Relaxed structures from a DFT study of these cases:
- Sn in place of one Si atom in the top plane of the Si-terminated Mo3Si(110) surface
- Sn in place of one Si atom 3.2 Å below the Si-terminated Mo3Si(110) surface

They can include metastable forms, forms that only their symmetry keeps from distorting, and reference structures, such as a clean host or a free molecule. Many lattices were held, and may come from another functional. Learned potentials proposed many of the starting structures, and made any amorphous part.

A slab (36 Mo, 15 Si and 1 Sn atoms), relaxed in rev-vdW-DF2 with the first 16 atoms held:
52
Lattice="8.4742 0 0 -2.8247 7.9895 0 0 0 23.9" pbc="T T F"
Si 0 0 5.5
Si 4.237 0 5.5
Si -1.412 3.995 5.5
Si 2.825 3.995 5.5
Mo 6.356 1.498 6.365
Mo 0.706 2.497 6.365
Mo 0.706 5.493 6.365
Mo 3.531 6.491 6.365
Mo 2.119 0 7.23
Mo 3.531 1.997 7.23
Mo 4.943 3.995 7.23
Mo -2.119 5.992 7.23
Mo 7.768 0.499 8.095
Mo -0.706 3.495 8.095
Mo 2.119 4.494 8.095
Mo 2.119 7.49 8.095
Si 1.408 2.001 8.934
Si 5.651 1.996 8.934
Si 0.001 5.991 8.931
Si 4.233 5.995 8.934
Mo 3.512 0.514 9.83
Mo 3.556 3.478 9.837
Mo 6.336 4.507 9.83
Mo -2.101 7.478 9.826
Mo 6.351 0.006 10.679
Mo 7.762 2 10.679
Mo 0.707 3.996 10.662
Mo 2.118 5.991 10.662
Mo 2.11 1.499 11.545
Mo 4.939 5.501 11.545
Mo -0.707 6.492 11.548
Mo 4.957 2.487 11.565
Si 4.232 0.005 12.416
Si 8.458 0.011 12.415
Si 2.825 3.994 12.402
Si 7.055 3.998 12.416
Mo 0.626 2.557 13.262
Mo 0.786 5.436 13.259
Mo 3.447 6.547 13.262
Mo 6.419 1.453 13.351
Mo 2.117 0.006 14.098
Mo 3.508 2.013 14.09
Mo 4.921 4.011 14.09
Mo 6.35 5.991 14.098
Mo 7.892 0.412 15.058
Mo -0.73 3.579 15.055
Mo 2.178 4.453 15.076
Mo 2.033 7.485 15.056
Si 1.358 2.046 15.64
Si 0.045 5.961 15.639
Si 4.174 6.029 15.64
Sn 5.631 2.011 16.094

A slab (36 Mo, 15 Si and 1 Sn atoms), relaxed in rev-vdW-DF2 with the first 16 atoms held:
52
Lattice="8.4742 0 0 -2.8247 7.9895 0 0 0 23.9" pbc="T T F"
Si 0 0 5.5
Si 4.237 0 5.5
Si -1.412 3.995 5.5
Si 2.825 3.995 5.5
Mo 6.356 1.498 6.365
Mo 0.706 2.497 6.365
Mo 0.706 5.493 6.365
Mo 3.531 6.491 6.365
Mo 2.119 0 7.23
Mo 3.531 1.997 7.23
Mo 4.943 3.995 7.23
Mo -2.119 5.992 7.23
Mo 7.768 0.499 8.095
Mo -0.706 3.495 8.095
Mo 2.119 4.494 8.095
Mo 2.119 7.49 8.095
Si 1.409 1.997 8.94
Si 5.642 2.003 8.926
Si 0.011 5.984 8.929
Si 4.236 5.995 8.94
Mo 3.516 0.518 9.837
Mo 3.549 3.483 9.835
Mo 6.333 4.502 9.837
Mo -2.068 7.455 9.795
Mo 6.312 0.015 10.644
Mo 7.739 2.034 10.644
Mo 0.71 3.996 10.676
Mo 2.119 5.988 10.676
Mo -0.657 6.457 11.547
Mo 2.16 1.544 11.563
Mo 4.941 2.498 11.572
Mo 4.914 5.438 11.563
Si 4.232 0.005 12.443
Si 2.825 3.994 12.443
Si 7.055 3.998 12.443
Sn -2.818 7.985 12.464
Mo 6.372 1.486 13.346
Mo 0.639 2.611 13.322
Mo 0.792 5.432 13.316
Mo 3.401 6.517 13.322
Mo 3.524 2.004 14.167
Mo 4.935 3.999 14.167
Mo -2.074 5.941 14.222
Mo -0.643 7.965 14.222
Mo -0.771 3.536 15.145
Mo 2.188 4.446 15.141
Mo 2.06 7.539 15.145
Mo 7.78 0.492 15.2
Si 1.344 2.028 15.693
Si 5.687 1.972 15.729
Si 0.095 5.926 15.723
Si 4.186 6.048 15.693
